Relaxed point defects in SeAl2O6 (P42/mnm)

Each is one defect in a periodic cell, named by the atoms that it adds and removes. Nearby atoms may have rearranged, and its site needn't be the most stable one. Unless it was free, the lattice is the bulk crystal's, which may come from another functional.

O in place of one Se atom (Al20O61Se9, charge -2), loosely relaxed in r2SCAN+rVV10:
90
Lattice="0 4.3411 8.4335 8.6821 -4.3411 0 4.3411 8.6821 0" pbc="T T T"
O 8.677 -4.327 0.018
O 7.395 -1.259 0.002
Se 4.343 -0.017 -0.001
Se 8.691 -0.001 0.005
O 1.327 1.321 0.002
O 9.961 1.288 0
O 11.695 3.021 0.004
O 9.948 5.638 0.001
Al 6.551 -2.199 1.385
O 5.188 -0.838 1.358
O 9.517 -0.814 1.371
O 3.536 0.824 1.363
O 7.853 0.836 1.366
Al 2.14 2.133 1.378
Al 6.514 2.17 1.389
Al 10.884 2.206 1.379
O 5.175 3.502 1.357
O 9.489 3.516 1.365
O 3.509 5.155 1.365
O 7.837 5.178 1.357
O 12.164 5.205 1.446
Al 6.472 6.542 1.38
O 5.205 7.816 1.454
Al 4.353 -0.011 2.824
Al 8.689 0.007 2.841
O 3.004 2.99 2.847
Al 4.338 4.329 2.819
Al 8.675 4.352 2.825
Al 4.343 8.68 2.751
O 7.333 -1.322 2.871
O 1.346 1.342 2.873
O 5.689 1.337 2.857
O 10.024 1.349 2.853
O 7.342 3.004 2.857
O 5.698 5.655 2.868
O 10.004 5.699 2.868
O 2.997 7.335 2.878
O 7.361 7.323 2.867
O 3.463 0.876 4.204
O 7.802 0.895 4.224
Se 2.168 2.171 4.21
Se 6.521 2.166 4.219
O 0.894 3.462 4.22
O 5.229 3.451 4.206
O 9.563 3.469 4.217
O 3.464 5.213 4.215
O 7.8 5.231 4.223
O 12.135 5.218 4.211
Se 2.172 6.511 4.216
Se 6.506 6.514 4.212
Se 10.859 6.51 4.221
O 5.224 7.783 4.211
O 9.565 7.802 4.223
O 10.03 1.348 5.554
O 5.664 1.359 5.563
O 3.031 2.975 5.557
O 7.328 3.027 5.562
Al 4.351 4.327 5.604
Al 8.689 4.351 5.613
O 5.686 5.674 5.573
O 10.025 5.69 5.584
O 3.002 7.333 5.58
O 7.338 7.343 5.574
O 11.681 7.337 5.557
Al 4.339 8.674 5.593
Al 8.673 8.692 5.606
O 5.7 9.995 5.556
Al 8.689 -0.004 5.695
O 7.818 0.872 6.98
Al 6.553 2.141 7.049
O 0.873 3.47 6.974
Al 6.512 6.511 7.042
Al 6.471 10.885 7.041
O 5.189 3.503 7.074
O 9.517 3.525 7.068
O 3.535 5.164 7.066
O 7.851 5.178 7.074
Al 2.14 6.472 7.053
Al 10.89 6.553 7.056
O 5.174 7.845 7.067
O 9.49 7.857 7.067
O 3.511 9.497 7.062
O 7.839 9.519 7.074
O 3.08 3.042 8.431
O 5.634 5.622 8.432
O 3.065 7.393 8.431
O 7.391 7.4 8.432
Se 4.336 8.683 8.428
Se 8.682 8.697 8.432
O 5.631 9.939 8.43

O in place of one Se atom (Al20O61Se9, charge -4), loosely relaxed in r2SCAN+rVV10:
90
Lattice="0 4.3411 8.4335 8.6821 -4.3411 0 4.3411 8.6821 0" pbc="T T T"
O 7.369 -1.295 0.006
Se 8.672 -0.035 0.011
O 9.932 1.248 0.001
O 5.64 1.292 -0.001
O 1.5 1.486 0
O 11.527 2.854 0
O 12.999 4.366 0.029
O 9.929 5.621 0.003
Al 6.557 -2.23 1.39
O 5.198 -0.843 1.358
O 9.508 -0.829 1.444
O 3.575 0.84 1.378
O 7.798 0.826 1.426
Al 10.855 2.146 1.385
Al 2.173 2.191 1.384
Al 6.514 2.169 1.406
O 5.23 3.51 1.412
O 9.453 3.499 1.377
O 3.519 5.168 1.43
O 7.824 5.183 1.356
O 12.152 5.193 1.429
Al 6.458 6.58 1.373
O 5.21 7.83 1.437
Al 4.343 8.682 2.706
Al 4.361 -0.014 2.823
Al 4.362 4.332 2.82
Al 8.668 4.351 2.822
O 7.318 -1.328 2.881
Al 8.668 0.004 2.853
O 1.367 1.345 2.874
O 5.682 1.336 2.88
O 10.003 1.342 2.876
O 3.029 2.997 2.866
O 7.35 2.995 2.881
O 5.71 5.667 2.867
O 9.991 5.696 2.869
O 2.978 7.335 2.877
O 7.374 7.325 2.861
O 3.467 0.873 4.204
Se 2.17 2.181 4.206
Se 6.521 2.157 4.228
O 0.886 3.462 4.234
O 5.239 3.456 4.219
O 9.553 3.471 4.215
O 3.475 5.211 4.215
O 7.793 5.225 4.21
O 12.144 5.218 4.196
Se 2.172 6.511 4.216
Se 6.507 6.52 4.201
Se 10.859 6.502 4.222
O 5.232 7.795 4.187
O 9.56 7.804 4.224
O 7.795 0.883 4.25
O 5.716 10.001 5.542
O 10.048 1.348 5.555
O 5.651 1.356 5.568
O 3.044 2.978 5.556
O 7.316 3.014 5.561
Al 4.359 4.328 5.607
Al 8.666 4.347 5.61
O 5.68 5.684 5.551
O 10.002 5.684 5.562
O 3.024 7.339 5.556
O 7.345 7.342 5.551
O 11.66 7.334 5.556
Al 4.362 8.676 5.582
Al 8.664 8.695 5.607
Al 8.691 -0.007 5.745
O 7.808 0.857 7.003
O 0.881 3.481 6.994
O 9.508 3.513 7.001
O 7.798 5.169 7.019
Al 2.171 6.532 7.047
Al 6.513 6.51 7.026
Al 10.858 6.492 7.048
O 5.23 7.855 7.007
O 3.521 9.511 6.988
Al 6.46 10.921 7.037
Al 6.562 2.106 7.055
O 5.201 3.498 7.074
O 3.573 5.182 7.052
O 9.453 7.841 7.053
O 7.827 9.526 7.073
O 3.098 3.061 8.43
Se 4.355 4.341 8.431
O 3.097 7.433 8.429
O 7.387 7.387 8.432
Se 4.358 8.716 8.422
Se 8.669 8.682 8.432
O 5.656 9.975 8.426

O in place of one Se atom (Al20O61Se9, charge -6), loosely relaxed in r2SCAN+rVV10:
90
Lattice="0 4.3411 8.4335 8.6821 -4.3411 0 4.3411 8.6821 0" pbc="T T T"
O 7.377 -1.268 0.011
Se 8.677 -0.026 0.026
O 9.937 1.268 0.024
O 3.116 3.096 0.002
Se 8.669 4.379 0.001
O 9.893 5.7 0.008
O 5.162 -0.855 1.33
O 3.511 0.8 1.341
Al 2.12 2.116 1.339
O 9.559 3.584 1.335
O 7.839 5.218 1.341
Al 6.516 -2.175 1.422
O 9.518 -0.812 1.402
O 7.838 0.807 1.366
Al 6.512 2.176 1.4
Al 10.879 2.195 1.378
O 5.201 3.54 1.359
O 3.513 5.18 1.388
Al 6.436 6.604 1.388
O 5.226 7.763 1.53
O 12.136 5.371 1.607
O 5.644 1.28 2.691
O 7.429 3.04 2.675
Al 4.372 8.68 2.661
Al 4.387 0.002 2.806
O 10.007 1.361 2.824
O 3.026 2.978 2.8
Al 4.343 4.338 2.824
Al 8.641 4.345 2.812
O 7.277 -1.267 2.902
Al 8.69 0.001 2.865
O 1.393 1.311 2.862
O 5.733 5.632 2.882
O 9.932 5.74 2.905
O 7.427 7.291 2.894
O 2.972 7.364 2.863
O 3.489 0.852 4.184
Se 2.205 2.147 4.186
Se 6.53 2.149 4.236
Se 10.832 2.193 4.217
O 0.944 3.417 4.179
O 9.538 3.491 4.224
O 5.15 3.561 4.206
O 3.433 5.244 4.207
O 7.774 5.201 4.248
O 12.132 5.223 4.218
Se 6.509 6.51 4.206
Se 10.852 6.518 4.228
O 5.22 7.764 4.219
O 7.935 0.765 4.287
O 9.572 7.824 4.253
O 3.082 2.936 5.534
O 5.756 9.925 5.52
O 10.039 1.365 5.58
Al 4.339 4.339 5.583
Al 8.641 4.327 5.643
O 5.679 5.699 5.588
O 9.981 5.676 5.584
O 7.358 7.337 5.579
O 11.673 7.292 5.584
O 2.999 7.363 5.593
Al 4.356 8.677 5.578
Al 8.685 8.715 5.624
Al 8.759 -0.057 5.703
O 5.56 1.343 5.726
O 7.39 3.054 5.769
O 0.911 3.411 6.868
O 7.732 0.808 7.004
Al 6.484 2.17 7.039
O 3.542 5.193 7.036
Al 6.514 6.522 7.044
Al 10.833 6.464 7.033
O 5.206 7.86 7.043
O 3.509 9.484 7.026
Al 6.439 10.912 7.005
O 5.177 3.545 7.074
O 9.558 3.583 7.081
O 7.858 5.211 7.105
Al 2.151 6.496 7.081
O 9.485 7.842 7.093
O 7.786 9.486 7.09
O 12.089 8.824 8.314
O 3.088 3.039 8.403
Se 4.311 4.337 8.415
O 5.62 5.643 8.416
O 1.383 5.767 8.406
O 11.708 7.186 8.37
O 7.402 7.393 8.429
Se 4.362 8.708 8.428
O 5.641 9.94 8.421

O in place of one Se atom (Al20O61Se9, charge -1, atomic moments summing to 0.9 μB), loosely relaxed in r2SCAN+rVV10:
90
Lattice="0 4.3411 8.4335 8.6821 -4.3411 0 4.3411 8.6821 0" pbc="T T T"
O 8.68 -4.314 0.028
O 7.396 -1.268 -0.001
Se 8.687 0 0.002
O 9.963 1.289 0
O 11.718 3.031 0.001
Al 6.535 -2.188 1.383
O 5.181 -0.833 1.356
O 9.517 -0.821 1.362
O 3.523 0.825 1.358
O 7.853 0.832 1.361
Al 2.152 2.146 1.388
Al 6.514 2.169 1.389
Al 10.872 2.193 1.388
O 5.174 3.506 1.357
O 9.503 3.516 1.358
O 3.508 5.16 1.357
O 7.842 5.173 1.356
O 12.166 5.198 1.437
Al 6.488 6.53 1.381
O 5.202 7.822 1.442
Al 4.349 -0.006 2.824
Al 8.687 0.003 2.836
Al 4.339 4.334 2.821
Al 8.678 4.347 2.824
Al 4.344 8.679 2.77
O 7.336 -1.33 2.865
O 1.344 1.342 2.869
O 5.686 1.339 2.856
O 10.022 1.346 2.856
O 3.005 2.994 2.852
O 7.345 3 2.856
O 5.692 5.666 2.864
O 10.01 5.694 2.864
O 3 7.334 2.872
O 7.357 7.328 2.863
O 3.46 0.88 4.209
O 7.799 0.889 4.22
Se 2.169 2.173 4.213
Se 6.52 2.165 4.216
O 0.892 3.459 4.218
O 5.232 3.454 4.21
O 9.567 3.464 4.216
O 3.459 5.216 4.215
O 7.797 5.227 4.219
O 12.136 5.221 4.213
Se 2.172 6.51 4.216
Se 6.508 6.514 4.214
Se 10.858 6.508 4.218
O 5.228 7.789 4.214
O 9.569 7.799 4.22
O 10.025 1.345 5.561
O 5.669 1.353 5.567
O 3.023 2.983 5.564
O 7.335 3.016 5.565
Al 4.349 4.333 5.605
Al 8.688 4.347 5.61
O 5.683 5.679 5.574
O 10.023 5.686 5.578
O 3.004 7.335 5.576
O 7.342 7.341 5.574
O 11.684 7.338 5.564
Al 4.34 8.677 5.597
Al 8.677 8.687 5.606
O 5.693 10.006 5.564
Al 8.687 -0.002 5.672
O 7.821 0.863 6.997
Al 6.536 2.154 7.047
O 0.867 3.478 6.993
Al 2.153 6.488 7.043
Al 6.513 6.51 7.042
Al 10.875 6.535 7.046
Al 6.489 10.872 7.043
O 5.184 3.509 7.075
O 9.519 3.521 7.073
O 3.525 5.166 7.071
O 7.853 5.174 7.074
O 5.173 7.848 7.07
O 9.504 7.856 7.073
O 3.508 9.501 7.07
O 7.844 9.514 7.074
O 3.075 3.045 8.431
Se 4.343 4.331 8.432
O 5.63 5.624 8.432
O 1.31 5.651 8.432
O 3.062 7.389 8.432
O 7.397 7.398 8.432
Se 4.34 8.68 8.43
Se 8.682 8.693 8.432
O 5.63 9.948 8.43
O 9.951 9.978 8.432

O in place of one Se atom (Al20O61Se9, charge -3, atomic moments summing to 0.9 μB), loosely relaxed in r2SCAN+rVV10:
90
Lattice="0 4.3411 8.4335 8.6821 -4.3411 0 4.3411 8.6821 0" pbc="T T T"
O 8.667 -4.324 0.018
O 7.384 -1.273 0.004
Se 8.674 -0.029 0.007
O 9.912 1.241 0.002
O 11.571 2.914 0.003
O 9.936 5.63 0.002
Al 6.556 -2.221 1.388
O 5.198 -0.843 1.357
O 9.509 -0.817 1.396
O 3.57 0.838 1.375
O 7.823 0.82 1.381
Al 2.168 2.165 1.369
Al 6.515 2.17 1.393
Al 10.856 2.172 1.373
O 5.206 3.517 1.37
O 9.457 3.504 1.377
O 3.518 5.157 1.386
O 7.826 5.183 1.356
O 12.163 5.197 1.421
Al 6.463 6.57 1.376
O 5.201 7.826 1.429
Al 4.342 8.682 2.716
Al 4.362 -0.014 2.823
Al 8.678 0.002 2.846
Al 4.35 4.333 2.816
Al 8.668 4.354 2.825
O 7.325 -1.325 2.875
O 1.358 1.349 2.868
O 5.69 1.338 2.867
O 10.013 1.342 2.859
O 3.014 2.997 2.852
O 7.345 2.996 2.868
O 5.703 5.661 2.866
O 9.997 5.698 2.872
O 2.983 7.331 2.873
O 7.37 7.325 2.864
O 3.466 0.877 4.202
O 7.801 0.887 4.237
Se 2.166 2.174 4.208
Se 6.523 2.159 4.227
O 0.889 3.463 4.228
O 5.236 3.453 4.207
O 9.556 3.469 4.218
O 3.471 5.212 4.213
O 7.794 5.228 4.222
O 12.14 5.216 4.201
Se 2.172 6.511 4.217
Se 6.505 6.52 4.203
Se 10.862 6.506 4.224
O 5.226 7.791 4.198
O 9.562 7.802 4.226
O 5.656 1.355 5.567
O 10.043 1.351 5.559
O 3.037 2.978 5.555
O 7.324 3.02 5.564
Al 4.359 4.325 5.604
Al 8.677 4.347 5.615
O 5.684 5.683 5.563
O 10.014 5.683 5.579
O 3.013 7.34 5.573
O 7.338 7.341 5.564
O 11.669 7.331 5.563
Al 4.35 8.678 5.588
Al 8.664 8.696 5.607
O 5.707 9.999 5.552
Al 8.69 -0.005 5.728
O 7.82 0.859 7.009
O 0.87 3.479 7.001
O 9.509 3.523 7.046
Al 6.512 6.511 7.038
O 3.519 9.499 7.036
Al 6.464 10.909 7.039
Al 6.559 2.116 7.053
O 5.2 3.499 7.075
O 3.57 5.178 7.053
O 7.821 5.163 7.061
Al 2.17 6.507 7.059
Al 10.861 6.518 7.063
O 9.457 7.845 7.056
O 5.204 7.86 7.051
O 7.828 9.525 7.075
O 3.092 3.051 8.43
Se 4.348 4.334 8.432
O 5.638 5.628 8.433
O 1.457 5.767 8.431
O 3.116 7.441 8.429
O 7.389 7.393 8.432
Se 4.354 8.71 8.425
Se 8.676 8.69 8.432
O 5.643 9.953 8.428

O in place of one Se atom (Al20O61Se9, charge -5, atomic moments summing to 0.9 μB), loosely relaxed in r2SCAN+rVV10:
90
Lattice="0 4.3411 8.4335 8.6821 -4.3411 0 4.3411 8.6821 0" pbc="T T T"
Se 8.676 -0.025 0.015
O 9.936 1.271 0.013
O 3.112 3.097 0
O 7.405 3.052 0
Se 8.67 4.378 0.001
O 9.888 5.701 0.008
O 5.183 -0.834 1.345
Al 2.123 2.119 1.341
O 9.538 3.566 1.347
Al 6.524 -2.173 1.424
O 9.513 -0.805 1.393
O 3.536 0.819 1.358
O 7.833 0.814 1.365
Al 6.51 2.174 1.394
Al 10.88 2.194 1.378
O 5.204 3.528 1.369
O 3.516 5.181 1.384
O 7.827 5.194 1.351
Al 6.429 6.599 1.393
O 5.221 7.762 1.529
O 12.131 5.368 1.618
Al 4.371 8.682 2.664
Al 4.375 -0.01 2.819
O 5.672 1.303 2.772
O 10.005 1.359 2.83
O 3.023 2.985 2.813
O 7.402 3.013 2.759
Al 4.344 4.336 2.82
Al 8.654 4.355 2.823
O 7.276 -1.252 2.906
Al 8.685 0.007 2.856
O 1.388 1.324 2.867
O 5.731 5.621 2.889
O 9.93 5.747 2.904
O 2.982 7.349 2.867
O 7.424 7.287 2.892
O 3.486 0.858 4.185
Se 2.193 2.154 4.19
Se 6.529 2.151 4.233
Se 10.842 2.188 4.218
O 0.923 3.439 4.18
O 5.197 3.514 4.204
O 9.542 3.49 4.222
O 3.448 5.223 4.209
O 7.773 5.198 4.248
O 12.128 5.223 4.221
Se 6.506 6.513 4.204
Se 10.855 6.516 4.224
O 5.222 7.765 4.221
O 7.883 0.826 4.274
O 9.57 7.826 4.255
O 3.085 2.94 5.526
O 5.752 9.937 5.519
O 5.588 1.362 5.648
O 10.035 1.358 5.571
Al 4.346 4.335 5.587
Al 8.655 4.338 5.631
O 5.682 5.688 5.583
O 9.985 5.682 5.583
O 3.004 7.35 5.593
O 7.354 7.333 5.58
O 11.672 7.306 5.574
Al 4.354 8.678 5.579
Al 8.672 8.706 5.616
Al 8.755 -0.059 5.705
O 7.367 3.029 5.686
O 0.916 3.42 6.87
O 7.709 0.797 6.983
Al 6.484 2.168 7.042
O 3.552 5.185 7.044
Al 6.509 6.519 7.042
Al 10.839 6.472 7.028
O 5.205 7.858 7.043
O 3.511 9.491 7.027
Al 6.441 10.916 7.01
O 5.184 3.536 7.07
O 9.538 3.563 7.068
O 7.843 5.192 7.09
Al 2.152 6.485 7.08
O 9.494 7.861 7.084
O 7.805 9.502 7.081
O 12.082 8.818 8.309
O 3.096 3.039 8.417
O 7.38 3.068 8.43
Se 4.316 4.335 8.425
O 5.623 5.641 8.424
O 1.39 5.758 8.411
O 11.706 7.213 8.368
Se 4.363 8.709 8.425
O 5.65 9.934 8.422

Al in place of one O atom (Al21O59Se10, charge +1), loosely relaxed in r2SCAN+rVV10:
90
Lattice="0 4.3411 8.4335 8.6821 -4.3411 0 4.3411 8.6821 0" pbc="T T T"
Se 8.717 -4.258 0.001
O 3.04 -1.282 0.012
O 5.521 1.315 0.023
O 1.298 1.373 0.031
O 7.413 3.038 0.021
O 9.963 5.639 0.021
O 11.822 3.085 0.059
O 5.229 -0.745 1.289
O 7.817 0.829 1.338
Al 2.3 2.448 1.275
O 5.15 3.5 1.286
O 3.471 5.143 1.285
O 7.88 5.11 1.346
Al 6.485 -2.14 1.385
O 9.502 -0.816 1.383
Al 10.815 2.109 1.367
Al 6.508 2.206 1.394
O 9.548 3.491 1.351
O 12.195 5.258 1.37
Al 6.566 6.383 1.403
O 3.34 0.881 1.528
O 5.253 8.034 1.504
O 7.545 7.328 2.613
O 5.66 5.585 2.719
Al 4.6 -0.042 2.826
Al 8.603 0.054 2.827
O 2.966 3.103 2.818
Al 8.713 4.296 2.819
Al 4.352 4.361 2.767
O 2.939 7.236 2.827
Al 3.918 8.634 2.805
O 7.274 -1.279 2.856
O 9.981 1.311 2.861
O 5.699 1.373 2.85
O 7.351 3.001 2.865
O 10.015 5.685 2.854
Al 6.528 8.706 2.885
O 5.201 8.282 3.971
O 3.431 0.656 4.107
O 7.755 0.923 4.241
Se 6.497 2.205 4.232
Se 1.989 2.289 4.21
O 9.599 3.424 4.223
O 5.219 3.464 4.194
O 0.783 3.563 4.233
O 7.862 5.113 4.242
O 3.447 5.222 4.206
O 12.093 5.33 4.191
Se 2.145 6.453 4.222
Se 10.818 6.538 4.246
Se 6.572 6.304 4.345
O 9.592 7.777 4.261
O 2.981 2.978 5.509
O 3.056 7.339 5.508
Al 8.619 0.043 5.639
O 10.014 1.342 5.592
O 5.624 1.36 5.557
O 7.325 3 5.599
Al 4.321 4.315 5.586
Al 8.716 4.308 5.635
O 10.027 5.679 5.597
O 11.672 7.366 5.601
Al 8.623 8.637 5.622
Al 4.368 8.779 5.568
O 5.655 5.582 5.719
O 5.607 10.12 5.682
O 7.437 7.273 5.762
Al 6.471 2.166 7.045
Al 2.19 6.538 6.998
O 5.203 7.907 7.033
Al 6.52 10.871 7.041
O 7.843 0.868 7.103
O 5.116 3.477 7.078
O 9.526 3.506 7.084
O 0.863 3.594 7.108
O 3.444 5.133 7.068
O 7.829 5.132 7.099
Al 6.503 6.518 7.082
Al 10.868 6.53 7.057
O 9.576 7.891 7.105
O 3.502 9.54 7.058
O 7.861 9.524 7.096
O 3.116 7.422 8.308
O 7.399 3.047 8.429
Se 4.314 4.32 8.389
Se 8.649 4.337 8.424
O 9.946 5.626 8.418
Se 4.378 8.73 8.378
Se 8.703 8.666 8.431
O 5.612 10.034 8.429

Al in place of one O atom (Al21O59Se10, charge +3), loosely relaxed in r2SCAN+rVV10:
90
Lattice="0 4.3411 8.4335 8.6821 -4.3411 0 4.3411 8.6821 0" pbc="T T T"
O 7.383 -1.309 0.037
O 9.977 1.194 0.031
O 1.341 1.321 0.025
O 5.603 1.278 0
O 7.389 3.046 0.006
Se 8.679 4.3 0.018
O 10.014 5.566 0.024
O 5.659 5.654 0.015
O 11.761 3.13 0.064
O 5.139 -0.827 1.347
O 7.842 0.829 1.325
Al 2.422 2.316 1.274
O 5.161 3.534 1.329
O 3.523 5.199 1.335
Al 6.389 -2.168 1.384
O 3.497 0.848 1.364
Al 10.832 2.142 1.384
Al 6.459 2.195 1.386
O 9.499 3.466 1.366
O 7.886 5.159 1.371
Al 6.576 6.488 1.398
O 5.244 7.87 1.362
O 9.49 -0.986 1.558
O 12.373 5.292 1.568
O 7.23 -1.263 2.845
Al 4.346 -0.001 2.804
O 3.07 2.974 2.829
Al 8.656 4.281 2.831
Al 4.338 4.359 2.804
Al 4.278 8.298 2.81
Al 8.787 -2.131 2.905
Al 8.601 0.321 2.868
O 5.666 1.333 2.863
O 10.018 1.353 2.863
O 7.318 2.978 2.86
O 11.588 2.962 2.857
O 5.678 5.709 2.861
O 10.023 5.653 2.898
O 7.386 7.314 2.865
O 9.329 -0.855 4.111
O 12.38 5.318 4.068
O 3.515 0.806 4.23
Se 2.275 2.016 4.224
Se 10.825 2.148 4.243
Se 6.445 2.203 4.239
O 9.538 3.414 4.23
O 5.209 3.48 4.207
O 3.438 5.245 4.201
O 7.807 5.201 4.219
Se 6.557 6.482 4.225
O 5.301 7.84 4.191
O 9.524 7.785 4.239
O 7.722 0.953 4.279
Se 10.694 6.543 4.276
O 2.974 2.998 5.513
O 2.995 7.394 5.529
Al 8.642 -0.003 5.6
O 5.64 1.344 5.592
O 10.025 1.313 5.575
O 7.282 3.019 5.595
Al 8.637 4.288 5.61
Al 4.332 4.355 5.593
O 10.046 5.607 5.586
O 5.67 5.698 5.562
O 7.366 7.311 5.585
O 11.624 7.332 5.575
Al 4.418 8.709 5.608
Al 8.682 8.661 5.665
O 5.736 9.99 5.67
Al 6.484 2.155 7.049
Al 2.191 6.53 7.007
Al 6.494 6.515 7.043
Al 6.54 10.858 7.048
O 7.883 0.857 7.107
O 0.843 3.525 7.067
O 5.153 3.505 7.076
O 9.476 3.469 7.087
O 3.5 5.178 7.057
O 7.839 5.155 7.081
Al 10.873 6.5 7.086
O 9.519 7.802 7.104
O 5.186 7.866 7.077
O 7.884 9.504 7.112
O 3.555 9.575 7.058
O 3.073 7.49 8.331
O 3.062 3.07 8.43
Se 4.329 4.342 8.408
Se 8.626 4.321 8.403
Se 0.088 4.369 8.417
Se 4.394 8.747 8.406

Al in place of one O atom (Al21O59Se10, charge +5), loosely relaxed in r2SCAN+rVV10:
90
Lattice="0 4.3411 8.4335 8.6821 -4.3411 0 4.3411 8.6821 0" pbc="T T T"
O 7.37 -1.278 0.011
O 11.658 3.005 0.027
O 7.421 3.101 0.005
Se 8.741 4.316 0.006
O 9.985 5.629 0.016
O 2.973 -1.243 0.126
O 5.612 5.631 0.052
O 1.425 1.232 0.219
Al 2.222 -0.066 1.191
O 5.197 -0.74 1.336
O 7.823 0.851 1.343
Al 2.258 2.61 1.291
Al 6.496 -2.155 1.403
O 9.448 -0.818 1.383
O 3.568 1.002 1.437
Al 10.741 2.052 1.413
Al 6.574 2.25 1.423
O 5.156 3.524 1.36
O 9.536 3.469 1.361
O 3.449 5.097 1.36
O 7.946 5.123 1.388
O 12.17 5.167 1.393
O 5.05 7.806 1.431
Al 6.574 6.165 1.454
O 7.281 7.481 2.698
Al 8.59 0.022 2.829
Al 4.355 4.367 2.838
O 7.3 -1.313 2.867
Al 4.461 0.07 2.869
O 9.964 1.252 2.913
O 5.709 1.39 2.872
O 2.872 2.948 2.928
O 7.35 3.044 2.901
Al 8.738 4.308 2.851
O 5.661 5.703 2.908
O 10.035 5.68 2.869
O 2.889 7.216 2.862
Al 4.029 8.502 2.868
O 5.248 7.928 4.137
O 3.377 0.948 4.209
Se 6.518 2.203 4.237
O 0.864 3.348 4.226
O 5.186 3.462 4.22
O 3.415 5.182 4.221
O 7.796 5.325 4.186
O 12.199 5.272 4.183
Se 10.833 6.529 4.222
Se 6.507 6.567 4.231
O 9.529 7.805 4.227
O 7.781 0.89 4.252
Se 10.786 2.1 4.252
O 9.549 3.413 4.25
Se 2.263 2.309 4.452
O 10.03 5.65 5.546
O 3 7.307 5.549
O 7.332 7.435 5.537
Al 8.63 -0.014 5.622
O 10.019 1.262 5.629
O 5.653 1.375 5.575
O 7.316 3.032 5.582
Al 8.668 4.342 5.61
Al 4.4 4.427 5.589
O 5.67 5.785 5.569
O 11.658 7.338 5.582
Al 4.334 8.703 5.601
Al 8.7 8.712 5.642
O 3.035 3.094 5.731
O 5.717 10.066 5.651
Al 6.502 2.179 7.042
Al 2.163 6.52 7.029
Al 10.805 6.457 7.02
Al 6.578 6.609 7.021
O 7.826 0.85 7.102
O 5.22 3.549 7.065
O 9.464 3.458 7.103
O 3.565 5.194 7.125
O 7.832 5.189 7.054
O 9.523 7.845 7.073
O 5.206 7.905 7.062
O 3.545 9.561 7.069
O 7.883 9.554 7.128
O 0.776 3.526 7.159
Al 6.517 10.849 7.156
O 3.103 7.451 8.313
Se 8.619 4.351 8.414
Se 4.581 4.454 8.368
O 9.939 5.572 8.413
O 5.694 5.724 8.428
Se 12.793 8.613 8.419
Se 4.362 8.709 8.4

Al in place of one O atom (Al21O59Se10, charge -1), loosely relaxed in r2SCAN+rVV10:
90
Lattice="0 4.3411 8.4335 8.6821 -4.3411 0 4.3411 8.6821 0" pbc="T T T"
Se 0.079 0.076 0.004
O 1.362 1.321 0.011
O 5.586 1.288 0.006
Se 8.656 4.311 0.004
O 9.939 5.575 0.007
O 5.641 5.665 0.007
O 11.807 3.168 0.095
O 5.094 -0.801 1.336
Al 2.404 2.33 1.328
O 5.186 3.528 1.302
O 9.466 3.463 1.349
O 7.801 5.123 1.333
O 3.552 5.198 1.34
Al 6.378 -2.144 1.384
O 3.475 0.855 1.38
O 7.833 0.983 1.404
Al 10.816 2.147 1.358
Al 6.511 2.186 1.405
Al 6.575 6.489 1.394
O 5.304 7.876 1.377
O 12.348 5.226 1.524
O 9.608 -1.239 1.834
O 7.277 -1.166 2.635
O 9.895 5.667 2.734
Al 4.355 0.008 2.824
Al 8.561 0.225 2.819
O 3.201 2.95 2.843
Al 4.375 4.341 2.794
Al 8.69 4.33 2.791
O 5.713 5.667 2.848
O 2.927 7.264 2.833
Al 4.327 8.245 2.799
O 10.017 1.308 2.855
O 5.631 1.38 2.877
O 7.284 3.062 2.883
O 7.41 7.294 2.863
Al 8.673 -2.156 2.979
O 3.968 9.493 3.99
O 9.243 -0.879 4.212
O 3.503 0.811 4.249
Se 2.275 2.061 4.234
Se 10.815 2.121 4.221
Se 6.463 2.221 4.235
O 9.562 3.426 4.182
O 5.219 3.5 4.235
O 3.468 5.235 4.181
O 7.821 5.191 4.223
Se 6.587 6.448 4.229
O 5.359 7.72 4.194
O 7.725 0.978 4.261
O 9.499 7.837 4.256
Se 10.651 6.539 4.355
O 10.05 1.265 5.54
O 2.982 3.019 5.538
O 3.035 7.364 5.487
Al 8.575 -0.015 5.636
O 5.631 1.367 5.595
O 7.276 3.031 5.586
Al 8.674 4.292 5.615
Al 4.325 4.369 5.594
O 5.694 5.661 5.576
O 7.376 7.295 5.594
Al 4.473 8.693 5.574
O 9.913 5.68 5.722
Al 8.675 8.68 5.668
O 5.765 9.97 5.707
O 11.577 7.47 5.791
O 9.5 3.398 6.889
Al 6.523 6.475 7.049
Al 2.15 6.557 6.98
O 3.578 9.556 7.028
O 7.902 0.913 7.121
Al 6.469 2.161 7.056
O 5.112 3.515 7.064
O 0.864 3.563 7.093
O 7.805 5.12 7.067
O 3.492 5.206 7.055
Al 10.877 6.54 7.114
O 5.182 7.828 7.064
O 9.487 7.853 7.111
O 7.845 9.524 7.095
Al 6.515 10.877 7.052
O 3.058 7.484 8.345
O 7.24 2.986 8.426
O 3.056 3.072 8.427
Se 8.639 4.271 8.387
Se 4.318 4.361 8.411
O 10.095 5.682 8.424
O 7.359 7.402 8.409
Se 4.382 8.737 8.389
